Relaxed structures from a DFT study of hexafluorobutadiene adsorbed on α-cristobalite SiO2(101) with 2.4 OSiMe3 and 2.4 OH per nm²

They can include metastable forms and reference structures, such as a clean host or a free molecule. Learned potentials proposed many of the starting structures, and made any amorphous part.

A slab (C16F6H48O64Si36), relaxed in r2SCAN+rVV10 with the first 40 atoms held:
170
Lattice="12.8567 0 0 -2.0524 12.6918 0 0 0 33" pbc="T T F"
H 7.08 2.814 5
H 3.353 5.987 5
H -0.375 9.16 5
H 8.755 12.333 5
H 1.73 0.184 5.474
H 10.859 3.357 5.474
H 7.132 6.53 5.474
H 3.405 9.703 5.474
O 5.86 1.102 6.332
O 2.133 4.275 6.332
O 11.262 7.448 6.332
O 7.535 10.621 6.332
Si 6.589 2.542 6.355
Si 2.862 5.715 6.355
Si -0.866 8.888 6.355
Si 8.264 12.061 6.355
Si 2.254 0.294 6.843
O 9.267 0.518 6.773
Si 11.383 3.467 6.843
O 5.539 3.691 6.773
Si 7.656 6.64 6.843
O 1.812 6.864 6.773
Si 3.929 9.813 6.843
O 10.941 10.037 6.773
O 0 2.816 6.898
O 9.129 5.989 6.898
O 5.402 9.162 6.898
O 1.675 12.335 6.898
Si 5.232 0.017 7.345
O 2.383 1.84 7.29
Si 1.505 3.19 7.345
O 11.512 5.013 7.29
Si 10.634 6.363 7.345
O 7.785 8.186 7.29
Si 6.907 9.536 7.345
O 4.058 11.358 7.29
O 7.806 2.577 7.414
O 4.078 5.75 7.414
O 0.351 8.923 7.414
O 9.48 12.096 7.414
Si 9.104 1.722 7.836
Si 5.377 4.892 7.846
Si 1.649 8.068 7.839
O 10.41 2.671 7.866
O 6.681 5.845 7.866
O 2.957 9.016 7.865
Si 10.778 11.235 7.854
O -0.775 12.192 7.866
O 5.274 0.649 8.83
O 10.672 7.002 8.829
O 6.937 10.152 8.846
O 1.513 3.799 8.85
O 8.888 1.12 9.311
O 5.187 4.298 9.335
O 1.433 7.48 9.323
O 10.596 10.635 9.343
O 9.618 5.069 10.223
O 2.113 11.418 10.216
Si 4.833 0.197 10.314
O 0.481 1.9 10.331
Si 10.249 6.556 10.32
O 5.875 8.229 10.259
Si 6.509 9.713 10.342
Si 1.119 3.384 10.363
O 11.097 0.571 10.669
O 7.381 3.772 10.739
O 3.636 6.926 10.672
Si 9.6 1.16 10.756
Si 5.868 4.328 10.8
Si 2.144 7.529 10.769
O -0.1 10.093 10.8
Si -1.611 10.662 10.827
O 3.727 1.223 10.889
O 9.133 7.565 10.906
O 5.4 10.726 10.942
O 0.026 4.401 10.986
O 6.111 0.242 11.293
Si 12.552 0.875 11.308
O 9.693 2.671 11.33
O 2.42 3.451 11.314
Si 8.883 4.067 11.264
O 11.535 6.616 11.289
Si 5.104 7.229 11.274
O 2.235 9.038 11.348
O 7.773 9.76 11.341
Si 1.407 10.427 11.29
O 5.917 5.838 11.392
O -1.544 12.177 11.399
O 8.722 0.246 11.74
Si 3.636 2.525 11.844
O 5.003 3.386 11.778
O 1.279 6.619 11.771
O 10.352 9.742 11.804
Si 5.309 12.07 11.843
Si -0.083 5.756 11.868
Si 9 8.856 11.88
O 12.457 1.443 12.827
O 8.929 4.672 12.767
O 5.047 7.841 12.776
O 1.479 11.063 12.78
H 8.446 5.484 12.946
H 4.667 8.717 12.896
H 1.106 11.939 12.919
H 12.081 2.318 12.964
O 3.373 2.026 13.349
O -0.31 5.416 13.422
O 8.732 8.356 13.377
O 5.107 11.706 13.393
H 7.505 2.119 13.533
H -0.052 8.518 13.532
H 5.826 1.744 13.918
H 11.102 8.185 13.862
H 3.738 5.046 14.062
H 6.747 6.095 14.193
C 6.845 1.708 14.302
C -0.751 8.126 14.277
H 6.426 9.935 14.28
F 10.015 11.439 14.328
H 9.758 0.497 14.37
H 0.871 3.609 14.42
F -0.715 11.864 14.453
H 5.165 4.139 14.565
H 2.176 6.876 14.664
Si 5.328 12.67 14.743
Si 3.167 2.748 14.839
C 4.121 4.348 14.811
Si -0.248 6.403 14.771
Si 8.022 8.113 14.857
H 8.252 5.604 15.011
C 7.452 6.345 14.991
H 0.856 1.968 15.07
C 1.346 2.942 15.141
H -0.702 8.794 15.141
C 6.548 9.223 15.095
C -1.85 11.783 15.102
C 9.183 0.064 15.193
H 6.912 2.374 15.166
H 5.631 8.637 15.164
C 1.485 6.528 15.434
H 7.565 11.788 15.433
H 10.463 5.519 15.633
H 3.273 11.738 15.723
H 4.098 4.856 15.777
H 1.862 5.588 15.832
H 3.554 0.566 15.884
H 6.899 6.242 15.93
C 11.487 5.581 16.006
H 6.658 9.791 16.021
H 9.318 0.711 16.064
C 3.834 1.593 16.131
H 1.163 3.333 16.146
H 9.583 9.535 16.141
C 4.297 11.878 16.074
H 4.918 1.628 16.22
H 11.833 4.56 16.184
H 1.499 7.264 16.243
H 10.143 7.86 16.153
C 9.261 8.494 16.191
H 4.696 10.895 16.326
C 10.896 11.986 16.416
F 0.436 10.389 16.796
H 11.473 6.1 16.967
F 9.665 11.923 16.969
H 4.265 12.475 16.987
H 3.404 1.827 17.108
H 8.784 8.35 17.165
C -0.874 12.251 17.317
C 0.216 11.498 17.461
F 1.07 0.661 18.092
F 1.211 11.797 18.256

A slab (C16F6H48O64Si36), relaxed in r2SCAN+rVV10 with the first 40 atoms held:
170
Lattice="12.8567 0 0 -2.0524 12.6918 0 0 0 33" pbc="T T F"
H 7.08 2.814 5
H 3.353 5.987 5
H -0.375 9.16 5
H 8.755 12.333 5
H 1.73 0.184 5.474
H 10.859 3.357 5.474
H 7.132 6.53 5.474
H 3.405 9.703 5.474
O 5.86 1.102 6.332
O 2.133 4.275 6.332
O 11.262 7.448 6.332
O 7.535 10.621 6.332
Si 6.589 2.542 6.355
Si 2.862 5.715 6.355
Si -0.866 8.888 6.355
Si 8.264 12.061 6.355
Si 2.254 0.294 6.843
O 9.267 0.518 6.773
Si 11.383 3.467 6.843
O 5.539 3.691 6.773
Si 7.656 6.64 6.843
O 1.812 6.864 6.773
Si 3.929 9.813 6.843
O 10.941 10.037 6.773
O 0 2.816 6.898
O 9.129 5.989 6.898
O 5.402 9.162 6.898
O 1.675 12.335 6.898
Si 5.232 0.017 7.345
O 2.383 1.84 7.29
Si 1.505 3.19 7.345
O 11.512 5.013 7.29
Si 10.634 6.363 7.345
O 7.785 8.186 7.29
Si 6.907 9.536 7.345
O 4.058 11.358 7.29
O 7.806 2.577 7.414
O 4.078 5.75 7.414
O 0.351 8.923 7.414
O 9.48 12.096 7.414
Si 9.105 1.724 7.832
Si 5.377 4.892 7.848
Si 1.646 8.066 7.837
O 10.412 2.672 7.865
O 6.681 5.846 7.865
O 2.955 9.014 7.867
Si 10.779 11.234 7.854
O -0.774 12.191 7.865
O 5.261 0.642 8.833
O 1.542 3.799 8.846
O 10.687 6.994 8.832
O 6.91 10.149 8.854
O 8.888 1.13 9.308
O 5.195 4.296 9.337
O 1.41 7.458 9.31
O 10.599 10.632 9.343
O 9.623 5.049 10.207
O 2.139 11.407 10.249
Si 4.847 0.192 10.327
O 0.53 1.865 10.296
Si 1.143 3.358 10.348
Si 10.26 6.533 10.318
O 5.855 8.229 10.268
Si 6.504 9.707 10.358
O 11.124 0.589 10.624
O 3.623 6.881 10.626
Si 9.624 1.162 10.739
Si 2.134 7.487 10.748
O 7.382 3.776 10.758
Si 5.868 4.331 10.806
O -0.087 10.087 10.787
Si -1.601 10.651 10.825
O 3.747 1.212 10.921
O 0.028 4.368 10.941
O 9.143 7.54 10.9
O 5.412 10.705 11.021
O 6.147 0.248 11.274
Si 12.575 0.87 11.285
O 9.697 2.666 11.339
O 2.425 3.436 11.324
Si 8.891 4.064 11.265
O 11.536 6.574 11.304
Si 5.072 7.217 11.259
O 2.249 8.998 11.317
O 7.791 9.736 11.329
Si 1.422 10.389 11.29
O 5.913 5.844 11.394
O -1.547 12.16 11.409
O 8.767 0.224 11.714
O 5.003 3.393 11.787
O 1.276 6.585 11.766
O 10.372 9.713 11.796
Si 3.644 2.52 11.867
Si -0.075 5.702 11.853
Si 9.017 8.834 11.87
Si 5.335 12.09 11.863
O 12.465 1.48 12.784
O 8.952 4.69 12.761
O 4.95 7.836 12.757
O 1.501 10.952 12.804
H 12.084 2.357 12.891
H 8.447 5.491 12.933
H 4.45 8.653 12.853
H 1.063 11.78 13.025
H 7.342 2.293 13.304
O 3.383 2.042 13.379
O -0.281 5.285 13.39
O 8.756 8.323 13.366
O 5.145 11.857 13.443
H 10.978 7.944 13.83
H -0.164 8.362 13.78
H 6.556 6.21 13.88
H 5.788 1.834 13.989
H 3.483 5.079 14.033
H 9.771 1.252 14.105
H 6.228 9.756 14.052
C 6.854 1.9 14.2
C -0.944 7.883 14.382
F -0.283 12.361 14.383
H 0.79 3.484 14.473
H 4.993 4.307 14.519
F 9.986 11.048 14.61
H 7.941 12.268 14.585
Si 7.585 0.25 14.659
C 9.431 0.483 14.802
C 3.941 4.432 14.787
Si -0.435 6.149 14.808
C 7.133 6.412 14.783
Si 7.928 8.098 14.785
Si 3.126 2.759 14.861
H 7.854 5.607 14.942
H 7.008 2.636 14.995
C 6.68 9.45 14.993
H 0.859 1.828 15.064
H 1.945 6.765 15.06
C 1.296 2.821 15.176
H 10.231 5.117 15.303
H -1.062 8.467 15.295
H 7.15 10.329 15.435
C -0.671 11.515 15.367
H 6.424 6.366 15.615
C 10.777 11.434 15.632
H 3.898 4.958 15.742
C 1.188 6.311 15.705
H 5.875 9.13 15.659
H 9.692 0.811 15.812
C 11.198 5.165 15.807
F 1.549 10.915 15.776
H 11.566 4.139 15.901
C 0.268 10.815 16.002
H 3.6 0.68 16.123
H 1.585 5.372 16.084
H 3.749 12.037 16.11
C 3.899 1.726 16.203
H 4.987 1.765 16.197
H 1.09 3.174 16.19
C 9.095 8.161 16.236
H 9.687 9.075 16.249
C 4.807 12.267 16.233
H 9.777 7.314 16.261
H 5.316 11.356 16.547
H 1.041 6.982 16.557
H 11.053 5.559 16.815
C 10.216 11.672 16.817
H 6.952 0.306 17.041
F 0.007 9.952 16.956
F 8.948 11.49 17.085
H 3.556 2.092 17.174
H 8.499 8.137 17.154
F 10.882 12.082 17.871

A slab (C16F6H48O64Si36), relaxed in r2SCAN+rVV10 with the first 40 atoms held:
170
Lattice="12.8567 0 0 -2.0524 12.6918 0 0 0 33" pbc="T T F"
H 7.08 2.814 5
H 3.353 5.987 5
H -0.375 9.16 5
H 8.755 12.333 5
H 1.73 0.184 5.474
H 10.859 3.357 5.474
H 7.132 6.53 5.474
H 3.405 9.703 5.474
O 5.86 1.102 6.332
O 2.133 4.275 6.332
O 11.262 7.448 6.332
O 7.535 10.621 6.332
Si 6.589 2.542 6.355
Si 2.862 5.715 6.355
Si -0.866 8.888 6.355
Si 8.264 12.061 6.355
Si 2.254 0.294 6.843
O 9.267 0.518 6.773
Si 11.383 3.467 6.843
O 5.539 3.691 6.773
Si 7.656 6.64 6.843
O 1.812 6.864 6.773
Si 3.929 9.813 6.843
O 10.941 10.037 6.773
O 0 2.816 6.898
O 9.129 5.989 6.898
O 5.402 9.162 6.898
O 1.675 12.335 6.898
Si 5.232 0.017 7.345
O 2.383 1.84 7.29
Si 1.505 3.19 7.345
O 11.512 5.013 7.29
Si 10.634 6.363 7.345
O 7.785 8.186 7.29
Si 6.907 9.536 7.345
O 4.058 11.358 7.29
O 7.806 2.577 7.414
O 4.078 5.75 7.414
O 0.351 8.923 7.414
O 9.48 12.096 7.414
Si 9.104 1.722 7.836
Si 5.377 4.892 7.846
Si 1.648 8.068 7.839
O 10.41 2.671 7.866
O 6.681 5.846 7.866
O 2.957 9.015 7.865
Si 10.779 11.234 7.853
O -0.776 12.193 7.866
O 5.27 0.653 8.828
O 1.518 3.802 8.85
O 10.669 7 8.831
O 6.936 10.153 8.845
O 8.883 1.121 9.311
O 5.189 4.296 9.334
O 1.432 7.477 9.322
O 10.603 10.62 9.337
O 9.627 5.067 10.235
O 2.122 11.415 10.212
Si 4.838 0.195 10.313
O 0.475 1.908 10.321
Si 10.255 6.556 10.326
O 5.886 8.223 10.256
Si 6.515 9.711 10.341
Si 1.123 3.387 10.362
O 11.097 0.569 10.652
O 7.386 3.772 10.738
O 3.642 6.92 10.658
Si 9.601 1.155 10.753
Si 5.872 4.324 10.798
Si 2.152 7.526 10.764
O -0.089 10.091 10.805
Si -1.601 10.657 10.819
O 3.731 1.211 10.902
O 9.14 7.56 10.922
O 5.405 10.718 10.948
O 0.037 4.408 10.99
O 6.124 0.242 11.282
Si 12.553 0.872 11.29
O 9.695 2.665 11.333
O 2.423 3.44 11.317
Si 8.887 4.062 11.269
O 11.546 6.622 11.289
Si 5.108 7.224 11.266
O 2.251 9.036 11.339
O 7.784 9.761 11.334
Si 1.421 10.423 11.289
O 5.919 5.833 11.393
O -1.536 12.179 11.367
O 8.731 0.236 11.741
Si 3.64 2.518 11.849
O 5.007 3.378 11.773
O 1.291 6.623 11.776
O 10.362 9.742 11.802
Si 5.314 12.067 11.843
Si -0.073 5.762 11.873
Si 9.008 8.861 11.884
O 12.459 1.425 12.815
O 8.928 4.66 12.775
O 5.04 7.842 12.766
O 1.509 11.053 12.78
H 4.658 8.718 12.878
H 1.125 11.92 12.94
H 12.064 2.29 12.963
H 8.438 5.468 12.956
O 3.382 2.031 13.362
O -0.303 5.424 13.426
O 8.735 8.381 13.387
O 5.102 11.708 13.392
H 7.507 2.088 13.496
H -0.033 8.514 13.565
H 5.81 1.785 13.866
H 3.629 5.088 13.94
H 11.113 8.225 13.891
F -0.948 11.526 14.131
H 6.748 6.113 14.164
F 9.733 11.43 14.216
C 6.821 1.719 14.265
C -0.742 8.133 14.306
H 6.424 9.973 14.3
H 0.827 3.565 14.416
H 5.096 4.249 14.45
H 9.701 0.471 14.519
C 4.051 4.435 14.709
Si 5.247 12.676 14.749
Si 3.161 2.803 14.826
Si -0.28 6.395 14.787
H 2.149 6.859 14.784
Si 8.004 8.131 14.856
C 10.839 11.655 14.873
H 8.239 5.619 15.01
C 7.439 6.36 14.976
H 0.888 1.922 15.058
H 6.904 2.403 15.113
C 1.332 2.918 15.134
H 5.603 8.636 15.098
C 6.52 9.227 15.088
H -0.672 8.793 15.176
C 9.068 0.067 15.313
C 1.427 6.495 15.518
H 10.396 5.518 15.562
H 3.124 11.774 15.619
H 7.43 11.8 15.615
H 4.033 4.985 15.653
H 1.786 5.544 15.908
H 6.867 6.253 15.903
C 11.407 5.565 15.971
H 6.591 9.755 16.041
C 4.138 11.881 16.011
H 3.579 0.73 16.12
H 1.13 3.299 16.139
H 11.738 4.537 16.142
H 9.147 0.745 16.169
C 3.891 1.773 16.189
H 4.979 1.794 16.201
H 10.132 7.916 16.153
C 9.225 8.512 16.208
H 9.508 9.567 16.198
H 4.506 10.88 16.242
C 10.891 11.941 16.177
H 1.411 7.212 16.345
F 0.259 11.217 16.611
F 9.729 12.107 16.839
H 11.363 6.068 16.939
H 4.085 12.446 16.943
C -0.76 12.029 16.959
H 3.543 2.16 17.152
H 8.751 8.315 17.174
C 1.466 0.126 18.021
F 0.586 1.011 18.425
F 2.526 0.092 18.792

A slab (C16F6H48O64Si36), relaxed in r2SCAN+rVV10 with the first 40 atoms held:
170
Lattice="12.8567 0 0 -2.0524 12.6918 0 0 0 33" pbc="T T F"
H 7.08 2.814 5
H 3.353 5.987 5
H -0.375 9.16 5
H 8.755 12.333 5
H 1.73 0.184 5.474
H 10.859 3.357 5.474
H 7.132 6.53 5.474
H 3.405 9.703 5.474
O 5.86 1.102 6.332
O 2.133 4.275 6.332
O 11.262 7.448 6.332
O 7.535 10.621 6.332
Si 6.589 2.542 6.355
Si 2.862 5.715 6.355
Si -0.866 8.888 6.355
Si 8.264 12.061 6.355
Si 2.254 0.294 6.843
O 9.267 0.518 6.773
Si 11.383 3.467 6.843
O 5.539 3.691 6.773
Si 7.656 6.64 6.843
O 1.812 6.864 6.773
Si 3.929 9.813 6.843
O 10.941 10.037 6.773
O 0 2.816 6.898
O 9.129 5.989 6.898
O 5.402 9.162 6.898
O 1.675 12.335 6.898
Si 5.232 0.017 7.345
O 2.383 1.84 7.29
Si 1.505 3.19 7.345
O 11.512 5.013 7.29
Si 10.634 6.363 7.345
O 7.785 8.186 7.29
Si 6.907 9.536 7.345
O 4.058 11.358 7.29
O 7.806 2.577 7.414
O 4.078 5.75 7.414
O 0.351 8.923 7.414
O 9.48 12.096 7.414
Si 9.104 1.724 7.833
Si 5.376 4.891 7.848
Si 1.647 8.067 7.84
O 10.412 2.671 7.866
O 6.681 5.844 7.866
O 2.957 9.014 7.866
Si 10.777 11.235 7.852
O -0.774 12.188 7.865
O 5.286 0.638 8.833
O 1.548 3.805 8.844
O 10.683 6.986 8.836
O 6.919 10.145 8.854
O 8.875 1.134 9.309
O 5.18 4.294 9.335
O 1.419 7.481 9.323
O 10.577 10.639 9.34
O 9.587 5.067 10.225
O 2.115 11.406 10.217
Si 4.834 0.185 10.313
O 0.48 1.884 10.256
Si 1.12 3.365 10.338
Si 10.242 6.544 10.324
O 5.863 8.222 10.264
Si 6.499 9.706 10.355
O 11.088 0.581 10.642
Si 9.593 1.169 10.749
O 3.612 6.929 10.679
O 7.357 3.759 10.759
Si 5.847 4.323 10.807
Si 2.116 7.522 10.776
O -0.117 10.097 10.771
Si -1.624 10.673 10.82
O 3.726 1.218 10.867
O 0.014 4.388 10.923
O 9.139 7.573 10.891
O 5.394 10.711 10.985
O 6.098 0.222 11.312
Si 12.549 0.89 11.265
O 9.678 2.675 11.342
O 2.386 3.414 11.338
Si 8.86 4.068 11.274
O 11.513 6.579 11.317
Si 5.085 7.224 11.274
O 7.77 9.749 11.347
Si 1.381 10.427 11.284
O 5.904 5.836 11.389
O 2.197 9.031 11.366
O -1.555 12.188 11.389
O 8.718 0.242 11.721
Si 3.621 2.501 11.847
O 4.97 3.392 11.786
O 1.255 6.6 11.773
O 10.349 9.754 11.809
Si -0.092 5.708 11.854
Si 9.007 8.854 11.877
Si 5.308 12.069 11.865
O 12.462 1.515 12.757
O 8.901 4.687 12.774
O 5.022 7.839 12.775
O 1.414 11.081 12.769
H 12.074 2.389 12.865
H 8.393 5.486 12.946
H 4.43 8.583 12.919
H 1.087 11.98 12.882
O 3.377 1.955 13.338
H 7.481 2.252 13.366
O -0.295 5.271 13.386
O 8.768 8.334 13.372
O 5.147 11.788 13.443
H 0.049 8.276 13.684
H 11.164 8.089 13.894
H 5.903 1.783 13.992
H 6.571 6.299 14.146
H 7.979 12.273 14.105
C 6.966 1.83 14.233
H 3.596 4.914 14.195
F 2.651 8.865 14.219
H 6.026 9.538 14.337
H 9.848 1.292 14.441
C -0.728 7.924 14.371
H 0.803 3.357 14.506
Si 7.661 0.155 14.66
H 5.059 4.081 14.716
C 9.528 0.296 14.759
Si -0.4 6.142 14.806
Si 3.129 2.568 14.87
C 3.997 4.215 14.935
Si 8.047 8.163 14.856
H 0.856 1.664 14.99
H 7.991 5.657 15.013
C 7.268 6.475 14.969
H 7.103 2.535 15.058
H 2.038 6.447 15.104
C 6.778 9.479 15.122
C 1.299 2.646 15.169
H 7.262 10.452 15.206
H 10.182 5.283 15.267
H -0.682 8.557 15.26
C 2.721 9.302 15.452
C 1.212 6.113 15.734
F 1.961 10.346 15.657
H 9.896 0.138 15.776
C 11.143 5.262 15.784
H 3.549 0.348 15.869
H 11.437 4.213 15.883
H 3.913 4.694 15.913
H 6.677 6.426 15.888
F 4.213 7.654 16.039
C 3.856 1.373 16.095
H 4.943 1.404 16.115
H 1.468 5.132 16.129
H 6.273 9.279 16.07
H 9.81 9.373 16.088
H 1.085 2.929 16.202
H 10.092 7.634 16.203
C 9.321 8.401 16.192
H 3.833 11.982 16.161
C 4.897 12.205 16.256
C 3.456 8.714 16.395
H 1.138 6.804 16.58
H 5.409 11.303 16.589
H 11.01 5.666 16.79
H 7.059 0.266 17.041
H 3.497 1.609 17.1
H 8.817 8.386 17.162
C 3.498 9.097 17.777
F 1.194 9.173 18.15
F 4.722 9.24 18.328
C 2.435 9.327 18.548
F 2.504 9.761 19.781

A slab (C16F6H48O64Si36), relaxed in r2SCAN+rVV10 with the first 40 atoms held:
170
Lattice="12.8567 0 0 -2.0524 12.6918 0 0 0 33" pbc="T T F"
H 7.08 2.814 5
H 3.353 5.987 5
H -0.375 9.16 5
H 8.755 12.333 5
H 1.73 0.184 5.474
H 10.859 3.357 5.474
H 7.132 6.53 5.474
H 3.405 9.703 5.474
O 5.86 1.102 6.332
O 2.133 4.275 6.332
O 11.262 7.448 6.332
O 7.535 10.621 6.332
Si 6.589 2.542 6.355
Si 2.862 5.715 6.355
Si -0.866 8.888 6.355
Si 8.264 12.061 6.355
Si 2.254 0.294 6.843
O 9.267 0.518 6.773
Si 11.383 3.467 6.843
O 5.539 3.691 6.773
Si 7.656 6.64 6.843
O 1.812 6.864 6.773
Si 3.929 9.813 6.843
O 10.941 10.037 6.773
O 0 2.816 6.898
O 9.129 5.989 6.898
O 5.402 9.162 6.898
O 1.675 12.335 6.898
Si 5.232 0.017 7.345
O 2.383 1.84 7.29
Si 1.505 3.19 7.345
O 11.512 5.013 7.29
Si 10.634 6.363 7.345
O 7.785 8.186 7.29
Si 6.907 9.536 7.345
O 4.058 11.358 7.29
O 7.806 2.577 7.414
O 4.078 5.75 7.414
O 0.351 8.923 7.414
O 9.48 12.096 7.414
Si 9.106 1.726 7.824
Si 5.376 4.89 7.849
Si 1.649 8.069 7.837
O 10.411 2.674 7.866
O 6.681 5.844 7.865
O 2.957 9.016 7.865
Si 10.778 11.233 7.855
O -0.774 12.19 7.865
O 5.293 0.618 8.847
O 1.499 3.812 8.847
O 10.671 6.998 8.831
O 6.926 10.143 8.854
O 8.892 1.107 9.287
O 5.189 4.283 9.333
O 1.429 7.483 9.319
O 10.592 10.628 9.342
O 9.634 5.035 10.203
O 5.913 8.17 10.236
O 2.129 11.376 10.22
Si 4.858 0.15 10.33
O 0.542 1.865 10.294
Si 10.269 6.519 10.319
Si 6.524 9.66 10.344
Si 1.14 3.365 10.363
O 11.137 0.567 10.619
O 3.65 6.919 10.633
Si 9.632 1.132 10.712
O 7.392 3.744 10.719
Si 5.878 4.294 10.797
Si 2.154 7.505 10.758
O -0.102 10.066 10.785
Si -1.61 10.643 10.824
O 3.761 1.175 10.915
O 9.157 7.512 10.938
O 0.044 4.339 11.049
O 5.402 10.63 11.001
Si 8.898 4.031 11.241
O 6.131 0.156 11.329
Si 12.586 0.868 11.277
O 9.703 2.634 11.302
O 2.468 3.433 11.275
O 11.564 6.567 11.272
Si 5.116 7.192 11.253
O 7.794 9.708 11.334
Si 1.401 10.396 11.291
O 5.916 5.799 11.397
O 2.226 9.006 11.371
O -1.528 12.157 11.397
O 8.773 0.158 11.647
O 1.311 6.563 11.743
Si 3.651 2.495 11.846
O 5.03 3.34 11.782
O 10.353 9.721 11.806
Si 5.364 12.015 11.84
Si -0.061 5.723 11.89
Si 9.016 8.811 11.896
O 8.948 4.622 12.746
O 5.044 7.818 12.748
O 12.488 1.461 12.779
O 1.45 11.049 12.777
H 8.53 5.469 12.923
H 4.63 8.68 12.86
H 1.04 11.911 12.906
H 11.862 2.163 12.982
O 3.34 2.007 13.343
H -0.002 8.588 13.274
H 9.018 12.22 13.323
O 8.731 8.324 13.395
O 5.298 11.724 13.432
H 7.193 2.147 13.459
O -0.28 5.494 13.467
H 7.809 10.993 13.728
H 11.217 8.284 13.842
F 9.624 1.428 13.942
H 5.605 1.523 13.913
C -0.591 8.265 14.135
C 8.667 11.548 14.1
H 3.845 4.937 14.241
C 6.626 1.666 14.26
H 2.399 6.928 14.278
H 0.895 3.662 14.399
H 7.086 5.821 14.441
H 9.472 10.865 14.363
H 6.311 9.714 14.597
Si 7.406 0.061 14.731
H 5.214 3.948 14.728
Si -0.027 6.589 14.711
Si 3.12 2.648 14.87
Si 8.144 8.02 14.923
H -0.446 9.014 14.919
C 4.176 4.184 14.961
H 8.741 5.568 15.041
C 9.236 0.697 15.092
H 0.751 2.049 15.095
H 6.616 2.35 15.111
C 1.318 2.981 15.138
C 7.85 6.191 15.132
C 1.776 6.709 15.147
H 5.689 8.154 15.116
C 6.51 8.86 15.243
C 8.295 12.356 15.302
F 10.891 3.105 15.552
H 2.145 5.796 15.613
F 11.477 0.296 15.766
H 3.656 11.377 15.779
H 3.182 0.396 15.875
H 1.912 7.524 15.865
H 4.148 4.644 15.952
H 10.833 5.844 16.005
H 10.37 8.144 16.034
C 3.646 1.359 16.106
H 1.165 3.418 16.128
H 7.45 6.04 16.139
C 4.584 11.831 16.136
H 4.723 1.213 16.151
C 9.17 1.675 16.216
C -0.959 5.978 16.197
C 9.386 8.581 16.189
H 9.492 9.664 16.23
H 6.504 9.216 16.275
F 7.874 11.551 16.341
C 9.915 2.766 16.356
H -0.559 5.018 16.526
H 5.237 11.032 16.486
H -0.853 6.684 17.024
H 4.355 12.478 16.98
F 8.212 1.462 17.149
H 3.307 1.648 17.104
H 9.035 8.258 17.174
F 9.742 3.646 17.319
